Relaxed structures: P63/mmc Nb2GaC(0001) on Pmc21 AlGaN2(100) [wurtzite (11-20)]

10 cells of Nb2GaC(0001) on 3 of AlGaN2(100), with [1-100] along [010]; the film is strained by +0.4% and −2.4% in the plane and +0.9% along its normal. The learned potential PET-MAD placed the film on the substrate, for up to three pairs of terminations. DFT then relaxed up to 6 Å on each side of the interface, with the rest of the substrate held and the rest of the film rigid, and the same atoms of each slab alone.

The interface (36 Al, 20 C, 56 Ga, 72 N and 40 Nb atoms), relaxed in r2SCAN+rVV10:
224
Lattice="0 5.4351 0 -15.2632 0 0 0 0 44.8" pbc="T T F"
N -12.029 1.844 7.044
N -6.941 1.844 7.044
N -1.853 1.844 7.044
N -14.574 3.591 7.044
N -9.486 3.591 7.044
N -4.398 3.591 7.044
Al -10.269 1.993 7.256
Al -5.181 1.993 7.256
Al -0.094 1.993 7.256
Al -12.814 3.441 7.259
Al -7.726 3.441 7.259
Al -2.639 3.441 7.259
N -14.666 0.937 8.612
Ga -12.71 0.9 8.56
N -9.578 0.937 8.612
Ga -7.622 0.9 8.56
N -4.49 0.937 8.612
Ga -2.534 0.9 8.56
Ga -15.253 4.534 8.562
N -12.123 4.497 8.614
Ga -10.166 4.534 8.562
N -7.035 4.497 8.614
Ga -5.078 4.534 8.562
N -1.947 4.497 8.614
Al -15.261 1.819 10.203
N -12.069 1.841 10.178
Al -10.173 1.819 10.203
N -6.981 1.841 10.178
Al -5.085 1.819 10.203
N -1.893 1.841 10.178
N -14.613 3.593 10.178
Al -12.718 3.615 10.204
N -9.526 3.593 10.178
Al -7.63 3.615 10.204
N -4.438 3.593 10.178
Al -2.542 3.615 10.204
N -14.675 0.94 11.756
Ga -12.716 0.913 11.752
N -9.587 0.94 11.756
Ga -7.629 0.913 11.752
N -4.5 0.94 11.756
Ga -2.541 0.913 11.752
Ga -15.26 4.521 11.752
N -12.131 4.494 11.756
Ga -10.172 4.521 11.752
N -7.043 4.494 11.756
Ga -5.084 4.521 11.752
N -1.956 4.494 11.756
Al -10.176 1.816 13.321
Al -5.088 1.816 13.321
Al 0 1.816 13.321
N -12.064 1.854 13.321
N -6.976 1.854 13.321
N -1.889 1.854 13.321
N -14.608 3.581 13.321
Al -12.72 3.619 13.321
N -9.52 3.581 13.321
Al -7.632 3.619 13.321
N -4.433 3.581 13.321
Al -2.544 3.619 13.321
N -14.683 0.944 14.891
Ga -12.722 0.915 14.891
N -9.595 0.944 14.891
Ga -7.634 0.915 14.891
N -4.507 0.944 14.891
Ga -2.546 0.915 14.891
N -12.139 4.491 14.891
Ga -10.178 4.52 14.891
N -7.051 4.491 14.891
Ga -5.09 4.52 14.891
N -1.963 4.491 14.891
Ga -0.002 4.52 14.891
Al -10.176 1.816 16.462
Al -5.088 1.816 16.462
Al 0 1.816 16.462
N -12.064 1.854 16.462
N -6.976 1.854 16.462
N -1.889 1.854 16.462
N -14.608 3.581 16.462
Al -12.72 3.619 16.462
N -9.52 3.581 16.462
Al -7.632 3.619 16.462
N -4.433 3.581 16.462
Al -2.544 3.619 16.462
N -14.683 0.944 18.033
Ga -12.722 0.915 18.033
N -9.595 0.944 18.033
Ga -7.634 0.915 18.033
N -4.507 0.944 18.033
Ga -2.546 0.915 18.033
N -12.139 4.491 18.033
Ga -10.178 4.52 18.033
N -7.051 4.491 18.033
Ga -5.09 4.52 18.033
N -1.963 4.491 18.033
Ga -0.002 4.52 18.033
Al -15.257 1.811 19.607
Al -10.177 1.824 19.634
Al -5.098 1.817 19.56
N -1.879 1.85 19.6
N -12.067 1.859 19.604
N -6.991 1.86 19.594
N -14.611 3.579 19.596
Al -12.722 3.628 19.612
N -9.527 3.598 19.609
Al -7.636 3.63 19.612
N -4.429 3.57 19.58
Al -2.537 3.615 19.628
N -4.474 0.887 21.051
Ga -5.089 4.501 21.141
N -14.692 0.924 21.175
Ga -12.729 0.944 21.182
Ga -7.66 0.923 21.164
Ga -2.532 0.901 21.154
Ga -15.258 4.502 21.171
N -12.149 4.522 21.182
Ga -10.199 4.55 21.161
N -7.046 4.52 21.179
N -1.951 4.482 21.238
N -9.605 0.97 21.254
Al -5.06 1.766 22.545
N -6.936 1.933 22.629
N -4.394 3.491 22.635
N -1.937 1.835 22.747
N -12.04 1.912 22.718
N -14.603 3.499 22.692
N -9.51 3.619 22.701
Al -0.044 1.742 22.773
Al -12.705 3.671 22.785
Al -7.637 3.67 22.771
Al -10.156 1.85 22.895
Al -2.526 3.632 22.857
N -4.745 0.684 24.051
N -14.703 0.792 24.248
Ga -12.758 1.058 24.261
Ga -6.814 1.088 24.315
Ga -2.86 1.192 24.32
Ga -5.066 4.175 24.287
Ga -15.156 4.352 24.3
Ga -10.113 4.496 24.269
N -12.118 4.579 24.349
N -7.104 4.485 24.386
N -9.786 1.193 24.696
N -2.063 4.277 24.691
Nb -8.312 0.199 26.211
Nb -11.21 0.282 26.311
Nb -12.752 3.197 26.326
Nb -6.703 3.174 26.313
Nb -14.384 0.495 26.374
Nb -5.065 0.492 26.387
Nb -9.72 2.907 26.362
Nb -0.686 3.136 26.444
Nb -3.487 3.158 26.352
Nb -2.065 0.317 26.546
C -11.273 2.135 27.524
C -8.185 2.095 27.502
C -5.152 2.248 27.547
C -6.64 4.967 27.509
C -14.291 2.25 27.563
C -9.733 4.826 27.587
C -3.636 4.927 27.645
C -12.82 4.954 27.556
C -2.114 2.158 27.707
C -0.534 4.888 27.684
Nb -9.719 1.238 28.83
Nb -12.757 1.261 28.793
Nb -6.703 1.259 28.778
Nb -14.271 3.984 28.822
Nb -11.265 3.968 28.783
Nb -8.188 3.972 28.771
Nb -5.171 3.985 28.794
Nb -3.659 1.306 28.858
Nb -0.535 1.292 28.865
Nb -2.114 3.983 28.894
Ga -14.306 0.345 31.012
Ga -11.253 0.345 31.012
Ga -8.2 0.345 31.012
Ga -5.147 0.345 31.012
Ga -2.095 0.345 31.012
Ga -12.779 3.062 31.012
Ga -9.726 3.062 31.012
Ga -6.674 3.062 31.012
Ga -3.621 3.062 31.012
Ga -0.569 3.062 31.012
Nb -12.781 1.264 33.19
Nb -9.728 1.264 33.19
Nb -6.676 1.264 33.19
Nb -3.623 1.264 33.19
Nb -0.57 1.264 33.19
Nb -14.307 3.982 33.19
Nb -11.255 3.982 33.19
Nb -8.202 3.982 33.19
Nb -5.149 3.982 33.19
Nb -2.097 3.982 33.19
C -14.308 2.177 34.432
C -11.256 2.177 34.432
C -8.203 2.177 34.432
C -5.15 2.177 34.432
C -2.098 2.177 34.432
C -12.782 4.895 34.432
C -9.729 4.895 34.432
C -6.677 4.895 34.432
C -3.624 4.895 34.432
C -0.571 4.895 34.432
Nb -14.307 0.371 35.669
Nb -11.255 0.371 35.669
Nb -8.202 0.371 35.669
Nb -5.149 0.371 35.669
Nb -2.096 0.371 35.669
Nb -12.781 3.089 35.669
Nb -9.728 3.089 35.669
Nb -6.676 3.089 35.669
Nb -3.623 3.089 35.669
Nb -0.57 3.089 35.669
Ga -12.776 1.284 37.788
Ga -9.723 1.284 37.788
Ga -6.671 1.284 37.788
Ga -3.618 1.284 37.788
Ga -0.565 1.284 37.788
Ga -14.302 4.001 37.788
Ga -11.25 4.001 37.788
Ga -8.197 4.001 37.788
Ga -5.144 4.001 37.788
Ga -2.092 4.001 37.788

The strained slab of P63/mmc Nb2GaC(0001) alone (20 C, 20 Ga and 40 Nb atoms), relaxed in r2SCAN+rVV10:
80
Lattice="0 5.4351 0 -15.2632 0 0 0 0 25.6" pbc="T T F"
Nb -14.293 0.403 7.087
Nb -11.24 0.403 7.087
Nb -8.188 0.403 7.087
Nb -5.135 0.403 7.087
Nb -2.082 0.403 7.087
Nb -12.767 3.121 7.087
Nb -9.714 3.121 7.087
Nb -6.661 3.121 7.087
Nb -3.609 3.121 7.087
Nb -0.556 3.121 7.087
C -14.293 2.21 8.255
C -11.24 2.21 8.255
C -8.188 2.21 8.255
C -5.135 2.21 8.255
C -2.082 2.21 8.255
C -12.767 4.928 8.255
C -9.714 4.928 8.255
C -6.661 4.928 8.255
C -3.609 4.928 8.255
C -0.556 4.928 8.255
Nb -12.767 1.301 9.513
Nb -9.714 1.301 9.513
Nb -6.661 1.301 9.513
Nb -3.609 1.301 9.513
Nb -0.556 1.301 9.513
Nb -14.293 4.019 9.513
Nb -11.24 4.019 9.513
Nb -8.188 4.019 9.513
Nb -5.135 4.019 9.513
Nb -2.082 4.019 9.513
Ga -14.292 0.375 11.706
Ga -11.239 0.375 11.706
Ga -8.187 0.375 11.706
Ga -5.134 0.375 11.706
Ga -2.081 0.375 11.706
Ga -12.766 3.093 11.706
Ga -9.713 3.093 11.706
Ga -6.66 3.093 11.706
Ga -3.608 3.093 11.706
Ga -0.555 3.093 11.706
Nb -12.768 1.295 13.883
Nb -9.715 1.295 13.883
Nb -6.662 1.295 13.883
Nb -3.61 1.295 13.883
Nb -0.557 1.295 13.883
Nb -14.294 4.013 13.883
Nb -11.241 4.013 13.883
Nb -8.188 4.013 13.883
Nb -5.136 4.013 13.883
Nb -2.083 4.013 13.883
C -14.295 2.207 15.126
C -11.242 2.207 15.126
C -8.19 2.207 15.126
C -5.137 2.207 15.126
C -2.084 2.207 15.126
C -12.768 4.925 15.126
C -9.716 4.925 15.126
C -6.663 4.925 15.126
C -3.611 4.925 15.126
C -0.558 4.925 15.126
Nb -14.294 0.402 16.363
Nb -11.241 0.402 16.363
Nb -8.188 0.402 16.363
Nb -5.136 0.402 16.363
Nb -2.083 0.402 16.363
Nb -12.767 3.119 16.363
Nb -9.715 3.119 16.363
Nb -6.662 3.119 16.363
Nb -3.609 3.119 16.363
Nb -0.557 3.119 16.363
Ga -12.762 1.314 18.482
Ga -9.71 1.314 18.482
Ga -6.657 1.314 18.482
Ga -3.604 1.314 18.482
Ga -0.552 1.314 18.482
Ga -14.289 4.032 18.482
Ga -11.236 4.032 18.482
Ga -8.183 4.032 18.482
Ga -5.131 4.032 18.482
Ga -2.078 4.032 18.482

The interface (36 Al, 20 C, 56 Ga, 72 N and 40 Nb atoms), relaxed in r2SCAN+rVV10:
224
Lattice="0 5.4351 0 -15.2632 0 0 0 0 44.8" pbc="T T F"
N -14.648 0.947 7.038
N -9.56 0.947 7.038
N -4.472 0.947 7.038
N -12.105 4.485 7.038
N -7.017 4.485 7.038
N -1.93 4.485 7.038
Ga -12.839 0.736 7.218
Ga -7.752 0.736 7.218
Ga -2.664 0.736 7.218
Ga -10.296 4.695 7.218
Ga -5.208 4.695 7.218
Ga -0.12 4.695 7.218
Al -15.259 1.836 8.546
Al -10.171 1.836 8.546
Al -5.084 1.836 8.546
Al -12.718 3.597 8.544
Al -7.631 3.597 8.544
Al -2.543 3.597 8.544
N -12.06 1.845 8.57
N -6.972 1.845 8.57
N -1.884 1.845 8.57
N -14.607 3.588 8.572
N -9.519 3.588 8.572
N -4.431 3.588 8.572
N -14.685 0.953 10.148
N -9.597 0.953 10.148
N -4.509 0.953 10.148
N -12.142 4.481 10.147
N -7.054 4.481 10.147
N -1.966 4.481 10.147
Ga -12.723 0.906 10.171
Ga -7.635 0.906 10.171
Ga -2.547 0.906 10.171
Ga -10.18 4.528 10.171
Ga -5.092 4.528 10.171
Ga -0.004 4.528 10.171
N -12.069 1.85 11.721
Al -10.177 1.818 11.722
N -6.981 1.85 11.721
Al -5.09 1.818 11.722
N -1.894 1.85 11.721
Al -0.002 1.818 11.722
N -14.614 3.585 11.721
Al -12.722 3.617 11.722
N -9.526 3.585 11.721
Al -7.634 3.617 11.722
N -4.438 3.585 11.721
Al -2.546 3.617 11.722
N -14.683 0.944 13.29
Ga -12.722 0.915 13.29
N -9.595 0.944 13.29
Ga -7.634 0.915 13.29
N -4.507 0.944 13.29
Ga -2.546 0.915 13.29
N -12.139 4.491 13.29
Ga -10.178 4.52 13.29
N -7.051 4.491 13.29
Ga -5.09 4.52 13.29
N -1.963 4.491 13.29
Ga -0.002 4.52 13.29
Al -10.176 1.816 14.861
Al -5.088 1.816 14.861
Al 0 1.816 14.861
N -12.064 1.854 14.861
N -6.976 1.854 14.861
N -1.889 1.854 14.861
N -14.608 3.581 14.861
Al -12.72 3.619 14.861
N -9.52 3.581 14.861
Al -7.632 3.619 14.861
N -4.433 3.581 14.861
Al -2.544 3.619 14.861
N -14.683 0.944 16.431
Ga -12.722 0.915 16.431
N -9.595 0.944 16.431
Ga -7.634 0.915 16.431
N -4.507 0.944 16.431
Ga -2.546 0.915 16.431
N -12.139 4.491 16.431
Ga -10.178 4.52 16.431
N -7.051 4.491 16.431
Ga -5.09 4.52 16.431
N -1.963 4.491 16.431
Ga -0.002 4.52 16.431
Al -10.176 1.816 18.002
Al -5.088 1.816 18.002
Al 0 1.816 18.002
N -12.064 1.854 18.002
N -6.976 1.854 18.002
N -1.889 1.854 18.002
N -14.608 3.581 18.002
Al -12.72 3.619 18.002
N -9.52 3.581 18.002
Al -7.632 3.619 18.002
N -4.433 3.581 18.002
Al -2.544 3.619 18.002
N -14.672 0.921 19.54
Ga -0.018 4.523 19.517
Ga -12.711 0.905 19.586
N -9.586 0.939 19.562
Ga -7.628 0.926 19.587
Ga -2.552 0.927 19.586
N -4.51 0.96 19.585
N -12.114 4.491 19.564
Ga -10.16 4.517 19.578
N -7.047 4.501 19.569
Ga -5.088 4.529 19.603
N -1.974 4.502 19.565
N -14.564 3.531 21.01
Al -15.261 1.803 21.085
Al -10.161 1.798 21.134
Al -5.101 1.848 21.149
Al -12.688 3.596 21.111
Al -7.635 3.644 21.143
Al -2.561 3.631 21.142
N -12.052 1.826 21.194
N -6.992 1.87 21.175
N -1.885 1.871 21.163
N -9.533 3.575 21.155
N -4.444 3.621 21.228
Ga -15.204 4.513 22.471
N -14.632 0.868 22.584
N -1.897 4.558 22.618
N -9.612 0.87 22.672
N -4.479 0.993 22.702
N -12.197 4.456 22.726
N -7.013 4.552 22.678
Ga -12.695 0.907 22.808
Ga -7.642 0.948 22.784
Ga -2.55 0.948 22.77
Ga -10.217 4.462 22.774
Ga -5.058 4.572 22.875
N -14.894 3.364 24.04
Al -15.255 1.518 24.203
Al -10.168 1.75 24.218
Al -5.035 1.903 24.228
N -9.488 3.446 24.207
Al -13.037 3.675 24.231
Al -7.65 3.652 24.164
Al -1.579 3.703 24.22
N -1.909 1.811 24.394
N -6.941 1.896 24.363
N -12.137 1.769 24.59
N -4.665 3.81 24.68
Nb -3.13 2.98 26.227
Nb -7.611 0.535 26.328
Nb -1.52 0.488 26.324
Nb -4.566 0.271 26.401
Nb -13.621 0.505 26.367
Nb -6.077 3.094 26.364
Nb -15.166 3.258 26.416
Nb -9.231 3.275 26.399
Nb -10.78 0.506 26.488
Nb -12.166 3.137 26.575
C -1.48 2.286 27.536
C -3.019 4.875 27.523
C -4.574 2.164 27.602
C -7.673 2.292 27.581
C -6.126 4.928 27.554
C -15.251 5.023 27.58
C -9.146 5.032 27.592
C -13.734 2.271 27.673
C -10.642 2.25 27.731
C -12.228 4.96 27.73
Nb -6.115 1.305 28.812
Nb -3.03 1.309 28.796
Nb -0.007 1.33 28.829
Nb -7.61 4.046 28.818
Nb -4.56 4.007 28.844
Nb -1.541 4.032 28.8
Nb -12.222 1.343 28.934
Nb -9.12 1.337 28.858
Nb -13.762 4.087 28.896
Nb -10.648 4.088 28.902
Ga -13.729 0.41 31.041
Ga -10.676 0.41 31.041
Ga -7.623 0.41 31.041
Ga -4.571 0.41 31.041
Ga -1.518 0.41 31.041
Ga -15.255 3.128 31.041
Ga -12.202 3.128 31.041
Ga -9.15 3.128 31.041
Ga -6.097 3.128 31.041
Ga -3.044 3.128 31.041
Nb -15.257 1.33 33.218
Nb -12.204 1.33 33.218
Nb -9.152 1.33 33.218
Nb -6.099 1.33 33.218
Nb -3.046 1.33 33.218
Nb -13.73 4.047 33.218
Nb -10.678 4.047 33.218
Nb -7.625 4.047 33.218
Nb -4.572 4.047 33.218
Nb -1.52 4.047 33.218
C -13.731 2.242 34.461
C -10.679 2.242 34.461
C -7.626 2.242 34.461
C -4.574 2.242 34.461
C -1.521 2.242 34.461
C -15.258 4.96 34.461
C -12.205 4.96 34.461
C -9.152 4.96 34.461
C -6.1 4.96 34.461
C -3.047 4.96 34.461
Nb -13.73 0.437 35.698
Nb -10.678 0.437 35.698
Nb -7.625 0.437 35.698
Nb -4.572 0.437 35.698
Nb -1.52 0.437 35.698
Nb -15.257 3.154 35.698
Nb -12.204 3.154 35.698
Nb -9.151 3.154 35.698
Nb -6.099 3.154 35.698
Nb -3.046 3.154 35.698
Ga -15.252 1.349 37.817
Ga -12.199 1.349 37.817
Ga -9.146 1.349 37.817
Ga -6.094 1.349 37.817
Ga -3.041 1.349 37.817
Ga -13.725 4.066 37.817
Ga -10.673 4.066 37.817
Ga -7.62 4.066 37.817
Ga -4.567 4.066 37.817
Ga -1.515 4.066 37.817

The interface (36 Al, 20 C, 56 Ga, 72 N and 40 Nb atoms), relaxed in r2SCAN+rVV10:
224
Lattice="0 5.4351 0 -15.2632 0 0 0 0 44.8" pbc="T T F"
N -12.029 1.844 7.092
N -6.941 1.844 7.092
N -1.853 1.844 7.092
N -14.574 3.591 7.092
N -9.486 3.591 7.092
N -4.398 3.591 7.092
Al -10.269 1.993 7.303
Al -5.181 1.993 7.303
Al -0.094 1.993 7.303
Al -12.814 3.441 7.307
Al -7.726 3.441 7.307
Al -2.639 3.441 7.307
Ga -12.71 0.9 8.608
Ga -7.622 0.9 8.608
Ga -2.534 0.9 8.608
Ga -15.253 4.534 8.609
Ga -10.166 4.534 8.609
Ga -5.078 4.534 8.609
N -14.666 0.937 8.66
N -9.578 0.937 8.66
N -4.49 0.937 8.66
N -12.123 4.497 8.662
N -7.035 4.497 8.662
N -1.947 4.497 8.662
N -12.069 1.841 10.226
N -6.981 1.841 10.226
N -1.893 1.841 10.226
N -14.613 3.593 10.226
N -9.526 3.593 10.226
N -4.438 3.593 10.226
Al -15.261 1.819 10.25
Al -10.173 1.819 10.25
Al -5.085 1.819 10.25
Al -12.718 3.615 10.251
Al -7.63 3.615 10.251
Al -2.542 3.615 10.251
N -14.675 0.94 11.803
Ga -12.716 0.913 11.8
N -9.587 0.94 11.803
Ga -7.629 0.913 11.8
N -4.5 0.94 11.803
Ga -2.541 0.913 11.8
Ga -15.26 4.521 11.8
N -12.131 4.494 11.804
Ga -10.172 4.521 11.8
N -7.043 4.494 11.804
Ga -5.084 4.521 11.8
N -1.956 4.494 11.804
Al -10.176 1.816 13.368
Al -5.088 1.816 13.368
Al 0 1.816 13.368
N -12.064 1.854 13.368
N -6.976 1.854 13.368
N -1.889 1.854 13.368
N -14.608 3.581 13.368
Al -12.72 3.619 13.368
N -9.52 3.581 13.368
Al -7.632 3.619 13.368
N -4.433 3.581 13.368
Al -2.544 3.619 13.368
N -14.683 0.944 14.939
Ga -12.722 0.915 14.939
N -9.595 0.944 14.939
Ga -7.634 0.915 14.939
N -4.507 0.944 14.939
Ga -2.546 0.915 14.939
N -12.139 4.491 14.939
Ga -10.178 4.52 14.939
N -7.051 4.491 14.939
Ga -5.09 4.52 14.939
N -1.963 4.491 14.939
Ga -0.002 4.52 14.939
Al -10.176 1.816 16.51
Al -5.088 1.816 16.51
Al 0 1.816 16.51
N -12.064 1.854 16.51
N -6.976 1.854 16.51
N -1.889 1.854 16.51
N -14.608 3.581 16.51
Al -12.72 3.619 16.51
N -9.52 3.581 16.51
Al -7.632 3.619 16.51
N -4.433 3.581 16.51
Al -2.544 3.619 16.51
N -14.683 0.944 18.081
Ga -12.722 0.915 18.081
N -9.595 0.944 18.081
Ga -7.634 0.915 18.081
N -4.507 0.944 18.081
Ga -2.546 0.915 18.081
N -12.139 4.491 18.081
Ga -10.178 4.52 18.081
N -7.051 4.491 18.081
Ga -5.09 4.52 18.081
N -1.963 4.491 18.081
Ga -0.002 4.52 18.081
N -12.065 1.846 19.647
Al 0.002 1.817 19.647
N -6.979 1.855 19.64
N -1.89 1.855 19.649
N -14.611 3.583 19.642
Al -7.635 3.62 19.644
N -4.431 3.588 19.647
Al -10.174 1.823 19.66
Al -5.088 1.821 19.656
Al -12.719 3.614 19.652
N -9.525 3.594 19.655
Al -2.543 3.623 19.659
N -14.68 0.935 21.209
Ga -12.724 0.899 21.208
Ga -7.635 0.917 21.208
N -4.502 0.948 21.231
Ga -2.554 0.915 21.206
N -9.593 0.968 21.249
Ga -15.261 4.52 21.212
N -12.135 4.483 21.221
Ga -10.187 4.548 21.22
N -7.049 4.504 21.198
Ga -5.096 4.531 21.208
N -1.96 4.499 21.24
N -6.944 1.873 22.736
N -14.569 3.562 22.741
N -12.075 1.818 22.778
Al -5.062 1.83 22.823
Al 0 1.821 22.771
Al -10.192 1.864 22.826
N -1.883 1.887 22.764
Al -12.679 3.588 22.809
N -9.522 3.617 22.783
Al -7.646 3.617 22.754
N -4.444 3.595 22.768
Al -2.569 3.63 22.818
N -14.786 0.899 24.313
Ga -12.781 0.877 24.319
N -4.396 0.905 24.343
Ga -2.463 0.89 24.277
Ga -7.569 0.991 24.316
Ga -15.213 4.441 24.319
N -11.993 4.479 24.314
N -7.152 4.518 24.293
Ga -5.162 4.492 24.325
N -9.55 1.082 24.409
N -1.93 4.481 24.374
Ga -10.042 4.626 24.368
Ga -0.204 1.324 26.188
Ga -11.847 4.023 26.243
Ga -7.935 4.114 26.151
Ga -4.222 1.138 26.315
Ga -9.781 1.762 26.258
Ga -2.156 4.109 26.289
Ga -12.589 1.425 26.55
Ga -6.846 1.533 26.493
Ga -14.514 3.844 26.5
Ga -4.895 3.769 26.515
Nb -2.13 2.233 28.404
Nb -9.76 4.986 28.447
Nb -12.818 4.974 28.538
Nb -6.701 4.979 28.511
Nb -3.64 4.97 28.542
Nb -0.606 4.982 28.541
Nb -14.333 2.226 28.577
Nb -5.188 2.224 28.592
Nb -11.251 2.297 28.573
Nb -8.253 2.301 28.564
C -11.264 0.46 29.742
C -8.245 0.463 29.726
C -2.126 0.473 29.749
C -3.621 3.151 29.746
C -0.629 3.158 29.734
C -14.342 0.432 29.794
C -5.174 0.426 29.791
C -12.809 3.173 29.787
C -9.754 3.234 29.781
C -6.708 3.182 29.781
Nb -12.802 1.361 31.018
Nb -9.754 1.379 31.003
Nb -6.708 1.358 31.016
Nb -3.639 1.365 31.01
Nb -0.614 1.367 31.004
Nb -14.345 4.075 31.02
Nb -11.283 4.109 31.017
Nb -8.228 4.11 31.008
Nb -5.168 4.076 31.018
Nb -2.126 4.074 30.996
Ga -14.336 2.294 33.178
Ga -11.283 2.294 33.178
Ga -8.23 2.294 33.178
Ga -5.178 2.294 33.178
Ga -2.125 2.294 33.178
Ga -12.809 5.011 33.178
Ga -9.757 5.011 33.178
Ga -6.704 5.011 33.178
Ga -3.651 5.011 33.178
Ga -0.599 5.011 33.178
Nb -12.806 1.373 35.357
Nb -9.753 1.373 35.357
Nb -6.701 1.373 35.357
Nb -3.648 1.373 35.357
Nb -0.595 1.373 35.357
Nb -14.332 4.091 35.357
Nb -11.28 4.091 35.357
Nb -8.227 4.091 35.357
Nb -5.174 4.091 35.357
Nb -2.122 4.091 35.357
C -14.334 0.456 36.596
C -11.281 0.456 36.596
C -8.228 0.456 36.596
C -5.176 0.456 36.596
C -2.123 0.456 36.596
C -12.807 3.173 36.596
C -9.755 3.173 36.596
C -6.702 3.173 36.596
C -3.649 3.173 36.596
C -0.597 3.173 36.596
Nb -14.333 2.261 37.765
Nb -11.281 2.261 37.765
Nb -8.228 2.261 37.765
Nb -5.175 2.261 37.765
Nb -2.123 2.261 37.765
Nb -12.807 4.979 37.765
Nb -9.754 4.979 37.765
Nb -6.702 4.979 37.765
Nb -3.649 4.979 37.765
Nb -0.596 4.979 37.765

The strained slab of P63/mmc Nb2GaC(0001) alone (20 C, 20 Ga and 40 Nb atoms), relaxed in r2SCAN+rVV10:
80
Lattice="0 5.4351 0 -15.2632 0 0 0 0 25.6" pbc="T T F"
Ga -12.799 1.386 7.069
Ga -9.747 1.386 7.069
Ga -6.694 1.386 7.069
Ga -3.641 1.386 7.069
Ga -0.589 1.386 7.069
Ga -14.326 4.104 7.069
Ga -11.273 4.104 7.069
Ga -8.22 4.104 7.069
Ga -5.168 4.104 7.069
Ga -2.115 4.104 7.069
Nb -14.327 2.302 9.256
Nb -11.275 2.302 9.256
Nb -8.222 2.302 9.256
Nb -5.17 2.302 9.256
Nb -2.117 2.302 9.256
Nb -12.801 5.02 9.256
Nb -9.748 5.02 9.256
Nb -6.696 5.02 9.256
Nb -3.643 5.02 9.256
Nb -0.591 5.02 9.256
C -14.327 0.501 10.494
C -11.275 0.501 10.494
C -8.222 0.501 10.494
C -5.169 0.501 10.494
C -2.117 0.501 10.494
C -12.801 3.219 10.494
C -9.748 3.219 10.494
C -6.696 3.219 10.494
C -3.643 3.219 10.494
C -0.591 3.219 10.494
Nb -12.801 1.411 11.732
Nb -9.748 1.411 11.732
Nb -6.696 1.411 11.732
Nb -3.643 1.411 11.732
Nb -0.591 1.411 11.732
Nb -14.328 4.129 11.732
Nb -11.275 4.129 11.732
Nb -8.222 4.129 11.732
Nb -5.17 4.129 11.732
Nb -2.117 4.129 11.732
Ga -14.329 2.339 13.894
Ga -11.276 2.339 13.894
Ga -8.224 2.339 13.894
Ga -5.171 2.339 13.894
Ga -2.118 2.339 13.894
Ga -12.803 5.056 13.894
Ga -9.75 5.056 13.894
Ga -6.697 5.056 13.894
Ga -3.645 5.056 13.894
Ga -0.592 5.056 13.894
Nb -12.799 1.418 16.073
Nb -9.747 1.418 16.073
Nb -6.694 1.418 16.073
Nb -3.641 1.418 16.073
Nb -0.589 1.418 16.073
Nb -14.325 4.136 16.073
Nb -11.273 4.136 16.073
Nb -8.22 4.136 16.073
Nb -5.168 4.136 16.073
Nb -2.115 4.136 16.073
C -14.327 0.501 17.312
C -11.274 0.501 17.312
C -8.222 0.501 17.312
C -5.169 0.501 17.312
C -2.116 0.501 17.312
C -12.8 3.218 17.312
C -9.748 3.218 17.312
C -6.695 3.218 17.312
C -3.643 3.218 17.312
C -0.59 3.218 17.312
Nb -14.327 2.306 18.481
Nb -11.274 2.306 18.481
Nb -8.221 2.306 18.481
Nb -5.169 2.306 18.481
Nb -2.116 2.306 18.481
Nb -12.8 5.024 18.481
Nb -9.748 5.024 18.481
Nb -6.695 5.024 18.481
Nb -3.642 5.024 18.481
Nb -0.59 5.024 18.481
